Relaxed structures from a DFT study of Pd on W's site at the 1/2⟨111⟩ edge dislocation in W (Im-3m)

They can include metastable forms and reference structures, such as a clean host or a free molecule. Learned potentials proposed many of the starting structures, and made any amorphous part.

The defect in the dipole's cell (PdW608), relaxed in PBEsol with the first 429 atoms held:
609
Lattice="39.8148 0 0 0.4843 31.2347 -2.5757 0 0 7.7272" pbc="T T T"
W 0.711 15.689 -1.291
W 3.355 15.82 -1.294
W 16.659 15.759 -1.286
W 6.01 15.929 -1.294
W 14.012 15.882 -1.284
W 8.679 15.984 -1.291
W 11.351 15.967 -1.287
W 27.293 19.743 -1.307
W 29.903 19.706 -1.28
W 32.508 19.807 -1.268
W 24.691 19.888 -1.308
W 22.074 20.048 -1.298
W 35.114 19.969 -1.275
W 37.748 20.111 -1.284
W 0.592 20.234 -1.29
W 19.429 20.182 -1.291
W 3.272 20.339 -1.292
W 16.762 20.297 -1.286
W 5.967 20.417 -1.292
W 11.377 20.444 -1.288
W 14.076 20.389 -1.286
W 8.672 20.455 -1.29
W 28.317 24.322 -1.302
W 25.301 24.433 -1.316
W 34.634 24.493 -1.264
W 22.467 24.559 -1.307
W 37.432 24.606 -1.277
W 0.388 24.712 -1.285
W 19.688 24.675 -1.297
W 3.152 24.807 -1.289
W 16.925 24.777 -1.291
W 5.909 24.88 -1.291
W 8.663 24.918 -1.29
W 11.415 24.911 -1.289
W 14.168 24.861 -1.289
W 28.538 28.661 -1.29
W 31.413 28.692 -1.287
W 25.661 28.755 -1.287
W 34.294 28.822 -1.287
W 22.781 28.905 -1.29
W 19.92 29.047 -1.291
W 37.164 28.962 -1.287
W 40.011 29.091 -1.287
W 3.028 29.21 -1.289
W 17.08 29.177 -1.29
W 5.849 29.31 -1.29
W 14.257 29.289 -1.29
W 8.653 29.368 -1.291
W 11.45 29.361 -1.29
W 31.744 24.36 -1.244
W 5.374 9.097 -0.057
W 7.901 9.272 -0.063
W 26.541 22.045 -0.076
W 0.574 0.068 -0.001
W 17.627 0.074 -0.002
W 3.426 0.197 -0.001
W 14.772 0.211 -0.003
W 6.273 0.311 -0.003
W 11.928 0.324 0
W 9.102 0.365 -0.002
W 37.372 4.295 -0.003
W 0.37 4.408 -0.006
W 3.21 4.536 -0.01
W 14.991 4.553 0.006
W 6.105 4.687 -0.01
W 12.079 4.715 -0.001
W 9.093 4.819 0
W 37.193 8.722 -0.002
W 39.901 8.827 -0.008
W 2.76 8.949 -0.023
W 10.375 9.293 0.041
W 37.052 13.234 0.002
W 39.701 13.363 0
W 2.523 13.502 -0.004
W 5.157 13.643 -0.005
W 7.801 13.742 -0.004
W 13.098 13.666 0.002
W 10.452 13.753 0
W 34.318 17.644 0.003
W 36.952 17.787 0.001
W 18.472 17.949 0.001
W 39.592 17.923 -0.003
W 2.43 18.047 -0.005
W 5.097 18.148 -0.005
W 15.82 18.071 0.002
W 7.779 18.21 -0.003
W 10.468 18.217 0
W 13.151 18.166 0.002
W 29.042 21.943 -0.008
W 23.981 22.227 -0.038
W 34.084 22.199 0.041
W 36.724 22.337 0.015
W 21.334 22.366 -0.014
W 18.644 22.481 -0.005
W 39.41 22.452 0.003
W 2.308 22.552 -0.002
W 5.031 22.632 -0.004
W 15.933 22.578 -0.001
W 7.758 22.681 -0.003
W 10.486 22.687 -0.001
W 13.212 22.651 0
W 27.516 26.477 0.012
W 30.499 26.459 -0.01
W 24.566 26.638 -0.007
W 33.462 26.607 0.008
W 21.699 26.785 -0.009
W 36.336 26.751 0.008
W 18.875 26.91 -0.005
W 39.164 26.873 0.003
W 2.158 26.983 0
W 16.072 27.02 -0.002
W 4.952 27.076 -0.002
W 7.733 27.134 -0.003
W 10.508 27.145 -0.002
W 13.285 27.104 -0.001
W 33.269 30.965 0
W 36.119 31.087 -0.002
W 38.972 31.217 -0.001
W 12.895 9.13 0.063
W 31.534 22.019 0.076
W 7.845 6.914 1.249
W 36.509 2.071 1.286
W 39.346 2.193 1.285
W 2.385 2.325 1.284
W 13.895 2.44 1.286
W 5.261 2.468 1.286
W 8.141 2.579 1.282
W 11.014 2.568 1.288
W 36.365 6.465 1.286
W 39.13 6.564 1.281
W 2.091 6.674 1.271
W 4.908 6.789 1.259
W 14.248 6.765 1.31
W 11.331 6.902 1.325
W 36.219 10.936 1.29
W 38.894 11.047 1.287
W 1.731 11.175 1.279
W 4.355 11.326 1.27
W 14.775 11.3 1.302
W 6.958 11.479 1.267
W 9.565 11.543 1.288
W 12.173 11.461 1.306
W 36.124 15.464 1.291
W 38.766 15.598 1.287
W 1.592 15.734 1.284
W 14.896 15.844 1.292
W 4.239 15.86 1.281
W 12.24 15.945 1.29
W 6.899 15.955 1.283
W 9.57 15.986 1.287
W 28.16 19.714 1.275
W 30.771 19.728 1.302
W 25.556 19.831 1.266
W 33.374 19.86 1.307
W 22.949 19.998 1.275
W 35.988 20.02 1.298
W 20.313 20.139 1.283
W 38.631 20.154 1.289
W 1.483 20.271 1.284
W 17.653 20.261 1.288
W 4.169 20.369 1.283
W 6.868 20.435 1.285
W 12.278 20.431 1.289
W 14.973 20.361 1.29
W 9.574 20.457 1.287
W 29.625 24.324 1.299
W 26.275 24.381 1.25
W 32.724 24.407 1.321
W 23.402 24.52 1.266
W 35.573 24.531 1.308
W 20.612 24.637 1.277
W 38.357 24.643 1.295
W 1.309 24.746 1.289
W 17.845 24.745 1.283
W 4.072 24.835 1.286
W 15.086 24.836 1.286
W 6.828 24.898 1.285
W 9.58 24.921 1.286
W 12.332 24.899 1.287
W 26.622 28.713 1.289
W 29.496 28.659 1.29
W 32.372 28.73 1.287
W 23.739 28.855 1.287
W 35.253 28.87 1.289
W 20.871 29.001 1.285
W 38.115 29.006 1.289
W 1.141 29.131 1.288
W 18.025 29.135 1.285
W 3.97 29.246 1.286
W 6.786 29.336 1.285
W 12.383 29.343 1.285
W 15.196 29.255 1.286
W 9.586 29.374 1.285
W 3.644 8.994 2.544
W 6.228 9.16 2.504
W 8.746 9.3 2.54
W 27.375 21.99 2.507
W 24.843 22.174 2.525
W 18.579 0.028 2.575
W 1.525 0.112 2.575
W 4.377 0.238 2.574
W 15.724 0.166 2.573
W 7.218 0.338 2.571
W 12.874 0.291 2.574
W 10.042 0.362 2.574
W 35.505 4.226 2.575
W 38.308 4.331 2.572
W 1.313 4.449 2.568
W 4.167 4.583 2.566
W 7.089 4.737 2.574
W 13.058 4.661 2.581
W 10.076 4.81 2.566
W 38.098 8.755 2.572
W 0.982 8.865 2.564
W 13.754 9.07 2.625
W 11.222 9.255 2.642
W 37.936 13.276 2.577
W 0.766 13.408 2.574
W 3.401 13.55 2.571
W 13.976 13.623 2.578
W 6.037 13.683 2.571
W 11.336 13.732 2.577
W 8.685 13.758 2.573
W 32.56 17.559 2.578
W 35.196 17.692 2.578
W 37.831 17.834 2.575
W 19.353 17.905 2.576
W 0.66 17.966 2.572
W 16.705 18.033 2.577
W 3.317 18.084 2.57
W 14.043 18.138 2.578
W 5.99 18.174 2.571
W 8.675 18.219 2.573
W 11.364 18.205 2.576
W 29.852 21.943 2.608
W 32.369 22.081 2.645
W 34.953 22.248 2.605
W 22.222 22.323 2.556
W 19.544 22.444 2.569
W 37.614 22.377 2.585
W 0.498 22.487 2.577
W 16.838 22.548 2.574
W 3.215 22.581 2.572
W 14.12 22.63 2.576
W 5.939 22.653 2.572
W 8.667 22.688 2.573
W 11.395 22.68 2.575
W 28.518 26.434 2.583
W 31.505 26.505 2.575
W 25.536 26.583 2.568
W 22.649 26.739 2.566
W 34.427 26.659 2.583
W 37.282 26.793 2.581
W 19.814 26.871 2.57
W 40.102 26.911 2.577
W 3.09 27.016 2.574
W 17.005 26.986 2.572
W 5.88 27.1 2.573
W 8.658 27.144 2.573
W 11.433 27.137 2.574
W 14.212 27.08 2.574
W 34.218 31.004 2.575
W 37.07 31.13 2.574
W 3.022 6.712 3.841
W 5.87 6.835 3.829
W 5.223 11.382 3.842
W 7.826 11.514 3.846
W 26.424 19.783 3.842
W 23.821 19.945 3.847
W 27.263 24.342 3.824
W 24.346 24.479 3.839
W 21.538 24.598 3.849
W 34.625 1.996 3.863
W 37.454 2.111 3.861
W 0.48 2.236 3.86
W 3.342 2.372 3.86
W 14.856 2.39 3.862
W 6.223 2.512 3.862
W 11.973 2.532 3.86
W 9.099 2.584 3.859
W 37.286 6.497 3.86
W 0.238 6.599 3.854
W 8.96 6.919 3.85
W 12.319 6.864 3.899
W 37.113 10.971 3.865
W 39.78 11.088 3.86
W 2.609 11.222 3.852
W 13.041 11.413 3.883
W 10.437 11.53 3.874
W 34.358 15.382 3.868
W 37.005 15.508 3.865
W 39.646 15.643 3.862
W 2.473 15.778 3.858
W 15.778 15.802 3.867
W 5.124 15.897 3.857
W 13.127 15.916 3.867
W 7.788 15.974 3.86
W 10.46 15.981 3.864
W 29.031 19.7 3.86
W 31.639 19.763 3.882
W 34.242 19.916 3.879
W 21.195 20.095 3.856
W 36.866 20.067 3.87
W 18.542 20.222 3.863
W 39.518 20.195 3.863
W 2.377 20.306 3.859
W 15.868 20.331 3.865
W 5.068 20.395 3.859
W 7.77 20.447 3.861
W 13.178 20.412 3.865
W 10.476 20.453 3.863
W 30.748 24.329 3.899
W 33.686 24.453 3.89
W 36.505 24.568 3.879
W 18.767 24.71 3.857
W 39.28 24.678 3.868
W 2.231 24.778 3.863
W 16.005 24.808 3.861
W 4.99 24.859 3.861
W 7.746 24.911 3.861
W 10.498 24.919 3.862
W 13.25 24.882 3.862
W 27.58 28.676 3.862
W 30.454 28.664 3.868
W 24.7 28.804 3.863
W 33.333 28.774 3.864
W 36.209 28.917 3.865
W 21.824 28.954 3.861
W 39.063 29.049 3.864
W 18.971 29.092 3.86
W 2.086 29.171 3.863
W 16.137 29.217 3.861
W 4.91 29.28 3.861
W 13.319 29.319 3.861
W 7.72 29.356 3.861
W 10.518 29.371 3.861
W 16.676 0.12 5.149
W 5.325 0.277 5.149
W 13.822 0.253 5.149
W 8.161 0.356 5.148
W 36.438 4.259 5.149
W 39.246 4.369 5.146
W 2.259 4.491 5.142
W 5.133 4.634 5.141
W 11.078 4.768 5.137
W 39.001 8.79 5.146
W 1.873 8.905 5.135
W 4.513 9.043 5.108
W 7.064 9.223 5.073
W 1.645 13.455 5.149
W 4.278 13.598 5.146
W 6.918 13.717 5.147
W 38.711 17.879 5.149
W 1.544 18.008 5.147
W 4.206 18.118 5.146
W 6.884 18.195 5.147
W 28.222 21.951 5.107
W 25.703 22.115 5.086
W 23.107 22.277 5.124
W 20.442 22.406 5.141
W 17.742 22.515 5.148
W 4.122 22.608 5.147
W 6.848 22.669 5.148
W 29.501 26.424 5.149
W 23.604 26.691 5.143
W 20.755 26.829 5.144
W 17.939 26.949 5.147
W 6.806 27.119 5.148
W 9.583 27.148 5.149
W 15.141 27.052 5.149
W 39.438 0.025 5.15
W 2.475 0.155 5.151
W 10.984 0.347 5.151
W 14.028 4.606 5.156
W 8.095 4.783 5.159
W 12.057 9.2 5.225
W 9.556 9.3 5.156
W 36.167 13.195 5.154
W 38.819 13.319 5.152
W 14.854 13.577 5.154
W 12.218 13.703 5.154
W 9.568 13.762 5.15
W 33.439 17.599 5.154
W 36.074 17.739 5.153
W 17.589 17.992 5.153
W 14.932 18.106 5.154
W 9.572 18.221 5.15
W 12.259 18.189 5.153
W 30.696 21.97 5.212
W 33.223 22.145 5.207
W 35.836 22.293 5.172
W 38.511 22.415 5.157
W 1.403 22.52 5.151
W 15.027 22.606 5.151
W 9.577 22.69 5.15
W 12.304 22.668 5.151
W 26.515 26.529 5.15
W 32.489 26.555 5.159
W 35.384 26.706 5.16
W 38.225 26.834 5.155
W 1.223 26.947 5.152
W 4.022 27.047 5.15
W 12.358 27.123 5.15
W 32.322 30.931 5.152
W 35.168 31.045 5.15
W 38.021 31.173 5.15
W 35.567 2.032 6.438
W 38.399 2.151 6.436
W 1.431 2.28 6.436
W 15.814 2.339 6.439
W 4.301 2.42 6.437
W 12.933 2.49 6.436
W 7.182 2.55 6.436
W 10.057 2.582 6.439
W 38.208 6.53 6.435
W 1.163 6.636 6.426
W 3.961 6.749 6.413
W 6.849 6.882 6.393
W 38.005 11.008 6.439
W 0.849 11.131 6.433
W 3.483 11.273 6.424
W 6.089 11.435 6.417
W 8.694 11.537 6.429
W 35.241 15.422 6.443
W 37.886 15.553 6.44
W 13.293 6.811 6.466
W 10.273 6.922 6.451
W 13.906 11.357 6.457
W 11.304 11.501 6.455
W 19.298 15.621 -1.288
W 26.241 4.12 0.002
W 29.007 4.102 -0.003
W 31.789 4.123 0.003
W 23.452 4.186 0.006
W 34.573 4.195 0
W 20.659 4.297 0.001
W 17.841 4.415 0.004
W 23.589 8.638 -0.044
W 26.303 8.574 0.031
W 29.013 8.552 0.012
W 31.745 8.574 0.003
W 34.474 8.634 0.003
W 20.857 8.728 0.002
W 18.155 8.838 0.006
W 15.491 8.968 0.026
W 29.017 13.014 -0.005
W 31.711 13.047 0.004
W 23.661 13.146 -0.001
W 26.337 13.053 -0.003
W 34.389 13.124 0.003
W 21.007 13.251 -0.005
W 18.364 13.384 -0.002
W 15.731 13.528 0.002
W 26.378 17.54 -0.004
W 29.028 17.48 -0.001
W 31.679 17.525 0.003
W 23.742 17.668 -0.004
W 21.111 17.812 -0.002
W 27.612 30.896 -0.001
W 30.435 30.887 0.002
W 24.774 30.992 0.001
W 21.92 31.124 0.001
W 25.277 1.925 1.289
W 28.079 1.872 1.289
W 30.875 1.888 1.287
W 22.457 2.027 1.289
W 33.685 1.962 1.288
W 19.624 2.154 1.29
W 16.771 2.29 1.288
W 28.101 6.325 1.289
W 30.849 6.333 1.291
W 22.591 6.437 1.291
W 25.347 6.361 1.29
W 33.604 6.384 1.29
W 19.831 6.534 1.291
W 17.06 6.646 1.3
W 25.417 10.831 1.283
W 28.12 10.789 1.286
W 30.824 10.795 1.29
W 33.527 10.847 1.292
W 22.727 10.914 1.283
W 20.055 11.021 1.285
W 17.403 11.149 1.292
W 25.469 15.33 1.282
W 28.136 15.262 1.285
W 30.807 15.268 1.289
W 33.472 15.345 1.292
W 22.818 15.442 1.282
W 20.177 15.576 1.286
W 17.539 15.714 1.289
W 24.466 8.616 2.548
W 27.167 4.099 2.572
W 29.937 4.1 2.578
W 32.716 4.143 2.577
W 24.383 4.164 2.575
W 21.598 4.266 2.582
W 18.782 4.374 2.578
W 15.947 4.505 2.582
W 27.182 8.563 2.619
W 29.927 8.555 2.576
W 32.657 8.59 2.58
W 21.765 8.696 2.564
W 35.38 8.661 2.577
W 19.055 8.8 2.58
W 16.375 8.921 2.592
W 27.234 13.045 2.568
W 29.919 13.022 2.578
W 24.552 13.105 2.57
W 32.606 13.068 2.579
W 21.895 13.205 2.575
W 35.279 13.158 2.579
W 19.244 13.339 2.572
W 16.608 13.479 2.576
W 27.261 17.511 2.572
W 29.912 17.483 2.577
W 24.621 17.619 2.571
W 21.989 17.765 2.573
W 28.553 30.882 2.577
W 31.378 30.904 2.579
W 25.721 30.952 2.576
W 22.872 31.079 2.577
W 20.016 31.216 2.575
W 26.273 6.318 3.847
W 26.325 10.837 3.845
W 26.211 1.902 3.865
W 29.011 1.869 3.865
W 31.809 1.907 3.863
W 23.399 1.99 3.865
W 20.571 2.111 3.864
W 17.725 2.244 3.865
W 29.017 6.322 3.867
W 31.767 6.346 3.866
W 23.535 6.434 3.879
W 34.525 6.407 3.864
W 20.752 6.498 3.866
W 17.984 6.607 3.871
W 15.194 6.724 3.883
W 29.02 10.786 3.865
W 31.725 10.807 3.866
W 23.639 10.859 3.87
W 34.427 10.874 3.867
W 20.944 10.986 3.86
W 18.283 11.105 3.865
W 15.649 11.246 3.874
W 26.356 15.297 3.859
W 29.026 15.256 3.862
W 31.697 15.287 3.866
W 23.7 15.401 3.858
W 21.057 15.53 3.86
W 18.419 15.667 3.864
W 22.634 8.666 5.144
W 25.443 13.078 5.147
W 22.776 13.175 5.145
W 20.125 13.295 5.148
W 28.144 17.489 5.149
W 25.499 17.578 5.147
W 22.866 17.716 5.147
W 25.312 4.139 5.152
W 28.089 4.097 5.154
W 30.862 4.109 5.154
W 22.524 4.223 5.15
W 33.643 4.167 5.152
W 19.722 4.335 5.154
W 16.897 4.46 5.158
Pd 25.394 8.588 5.157
W 28.144 8.552 5.157
W 30.847 8.563 5.157
W 33.565 8.611 5.154
W 36.287 8.691 5.152
W 19.945 8.763 5.15
W 17.263 8.878 5.163
W 14.617 9.017 5.187
W 28.126 13.026 5.152
W 30.815 13.031 5.154
W 33.498 13.093 5.154
W 17.486 13.43 5.151
W 30.796 17.5 5.153
W 20.233 17.86 5.151
W 26.666 30.921 5.15
W 29.493 30.878 5.152
W 23.822 31.033 5.153
W 20.968 31.171 5.151
W 27.146 1.882 6.44
W 29.943 1.876 6.441
W 32.746 1.933 6.439
W 24.34 1.957 6.44
W 21.515 2.068 6.44
W 18.676 2.198 6.441
W 29.934 6.323 6.442
W 27.162 6.356 6.428
W 32.688 6.362 6.442
W 35.442 6.434 6.439
W 21.673 6.467 6.439
W 18.91 6.57 6.446
W 27.197 10.771 6.423
W 29.923 10.79 6.441
W 32.628 10.826 6.443
W 21.835 10.947 6.433
W 24.509 10.878 6.448
W 35.322 10.904 6.442
W 19.169 11.061 6.439
W 16.522 11.196 6.447
W 27.245 15.276 6.435
W 29.917 15.257 6.441
W 32.585 15.313 6.443
W 24.584 15.36 6.433
W 21.937 15.486 6.435
W 24.421 6.356 6.458
W 16.128 6.685 6.456

The defect in the perfect supercell (PdW215), relaxed in PBEsol with the first 40 atoms held:
216
Lattice="21.8559 0 0 10.9279 20.0759 3.8636 0 0 7.7272" pbc="T T T"
W 13.66 0 0
W 14.571 0 2.576
W 14.571 8.923 2.576
W 9.107 13.384 2.576
W 11.839 13.384 2.576
W 14.571 13.384 2.576
W 17.303 13.384 2.576
W 13.66 2.231 3.864
W 13.66 6.692 3.864
W 13.66 11.153 3.864
W 21.856 15.615 3.864
W 24.588 15.615 3.864
W 27.32 15.615 3.864
W 12.749 0 5.152
W 12.749 8.923 5.152
W 10.017 13.384 5.152
W 12.749 13.384 5.152
W 15.481 13.384 5.152
W 18.213 13.384 5.152
W 23.677 17.845 5.152
W 26.409 17.845 5.152
W 11.839 11.153 6.439
W 14.571 11.153 6.439
W 20.035 15.615 6.439
W 22.767 15.615 6.439
W 25.499 15.615 6.439
W 28.231 15.615 6.439
W 13.66 8.923 7.727
W 10.928 13.384 7.727
W 13.66 13.384 7.727
W 16.392 13.384 7.727
W 24.588 17.845 7.727
W 12.749 11.153 9.015
W 15.481 11.153 9.015
W 20.945 15.615 9.015
W 23.677 15.615 9.015
W 26.409 15.615 9.015
W 29.141 15.615 9.015
W 22.767 17.845 10.303
W 25.499 17.845 10.303
W 2.733 0.001 0.001
W 5.465 0.001 0.004
W 8.195 0.002 0.001
W 10.928 0 0.001
W 16.393 0.001 0
W 19.126 0.002 0
W 1.813 2.199 1.309
W 7.285 2.23 1.29
W 10.018 2.23 1.29
W 12.749 2.232 1.289
W 15.481 2.231 1.288
W 18.217 2.232 1.287
W 20.949 2.233 1.285
W 4.533 2.256 1.278
W 7.287 6.693 1.29
W 10.018 6.693 1.29
W 12.749 6.692 1.289
W 15.481 6.692 1.288
W 23.668 6.717 1.302
W 22.788 4.459 2.531
W 3.646 0.002 2.578
W 6.37 0.008 2.574
W 9.107 0 2.578
W 11.839 0 2.576
W 17.303 0.001 2.575
W 20.037 0.002 2.575
W 3.655 4.463 2.609
W 6.369 4.462 2.588
W 9.105 4.462 2.577
W 11.839 4.461 2.577
W 14.572 4.462 2.577
W 17.302 4.461 2.574
W 20.037 4.462 2.577
W 6.369 8.916 2.573
W 9.106 8.923 2.578
W 11.839 8.923 2.577
W 17.303 8.922 2.575
W 20.036 8.921 2.574
W 22.764 8.929 2.579
W 25.5 8.921 2.577
W 20.035 13.384 2.575
W 22.766 13.384 2.575
W 25.498 13.383 2.575
W 28.23 13.383 2.577
W 2.733 2.232 3.865
W 5.466 2.232 3.865
W 8.195 2.233 3.866
W 10.927 2.232 3.865
W 16.393 2.231 3.863
W 19.127 2.233 3.862
W 21.856 2.231 3.868
W 5.465 6.693 3.862
W 8.194 6.691 3.866
W 10.928 6.692 3.865
W 16.393 6.691 3.863
W 19.126 6.69 3.862
W 21.856 6.691 3.863
W 24.588 6.691 3.863
W 8.196 11.153 3.863
W 10.928 11.154 3.864
W 16.392 11.153 3.864
W 19.125 11.153 3.864
W 21.855 11.154 3.864
W 24.588 11.154 3.863
W 27.321 11.154 3.863
W 10.929 15.616 3.864
W 13.66 15.614 3.864
W 16.392 15.616 3.865
W 19.123 15.616 3.864
W 30.052 15.615 3.863
W 20.952 4.461 5.14
W 23.668 4.462 5.121
W 18.214 8.923 5.15
W 23.675 8.921 5.15
W 26.412 8.929 5.147
W 1.821 0.001 5.151
W 7.285 0.002 5.154
W 10.018 0.001 5.152
W 15.482 0 5.151
W 18.214 0 5.15
W 20.952 0.007 5.156
W 4.534 4.465 5.199
W 7.285 4.461 5.152
W 10.019 4.462 5.154
W 12.749 4.461 5.151
W 15.482 4.462 5.151
W 18.216 4.461 5.151
W 7.284 8.921 5.153
W 10.017 8.922 5.152
W 15.482 8.922 5.151
W 20.951 8.915 5.154
W 7.285 13.384 5.152
W 20.946 13.383 5.151
W 23.679 13.383 5.151
W 26.41 13.385 5.151
W 10.017 17.845 5.153
W 12.751 17.848 5.152
W 15.482 17.846 5.152
W 18.214 17.847 5.153
W 20.945 17.846 5.152
W 29.141 17.846 5.152
W 3.655 2.205 6.425
W 6.375 2.232 6.443
W 9.106 2.232 6.441
W 11.84 2.231 6.441
W 14.572 2.231 6.439
W 17.303 2.23 6.438
W 20.035 2.23 6.439
W 6.373 6.69 6.444
W 9.104 6.691 6.441
W 11.84 6.692 6.441
W 14.572 6.691 6.439
W 17.304 6.693 6.438
W 20.036 6.694 6.437
W 25.507 6.723 6.421
W 6.376 11.154 6.439
W 9.107 11.153 6.439
W 17.303 11.153 6.44
W 20.034 11.152 6.438
W 22.767 11.153 6.44
W 25.498 11.151 6.439
W 9.107 15.615 6.439
W 11.838 15.614 6.441
W 14.57 15.616 6.44
W 17.302 15.616 6.44
W 11.837 20.07 6.445
W 22.789 2.258 6.455
W 22.788 6.668 6.45
W 0 0 7.726
Pd 2.735 4.455 7.731
W 5.5 4.462 7.735
W 8.205 4.462 7.732
W 10.928 4.462 7.728
W 13.661 4.461 7.728
W 16.393 4.461 7.728
W 19.116 4.462 7.723
W 21.822 4.463 7.72
W 5.465 8.923 7.73
W 8.194 8.921 7.728
W 10.927 8.922 7.728
W 16.392 8.922 7.727
W 19.126 8.921 7.727
W 21.856 8.923 7.724
W 24.588 8.923 7.727
W 8.196 13.384 7.728
W 19.125 13.383 7.727
W 21.856 13.383 7.726
W 24.588 13.385 7.727
W 27.319 13.383 7.728
W 10.927 17.845 7.729
W 13.66 17.845 7.729
W 16.394 17.845 7.728
W 19.124 17.846 7.727
W 21.856 17.845 7.727
W 27.32 17.845 7.727
W 30.052 17.846 7.729
W 4.534 6.666 9.002
W 18.215 6.691 9.014
W 20.946 6.691 9.012
W 7.286 11.152 9.015
W 10.017 11.152 9.015
W 18.213 11.153 9.015
W 20.945 11.153 9.015
W 23.678 11.152 9.014
W 26.41 11.153 9.014
W 10.018 15.616 9.015
W 12.75 15.616 9.016
W 15.482 15.614 9.016
W 18.214 15.615 9.016
W 15.485 20.07 9.012
W 11.839 17.846 10.304
W 14.571 17.847 10.305
W 17.303 17.846 10.304
W 20.035 17.846 10.303
W 28.232 17.847 10.303
W 30.963 17.847 10.303
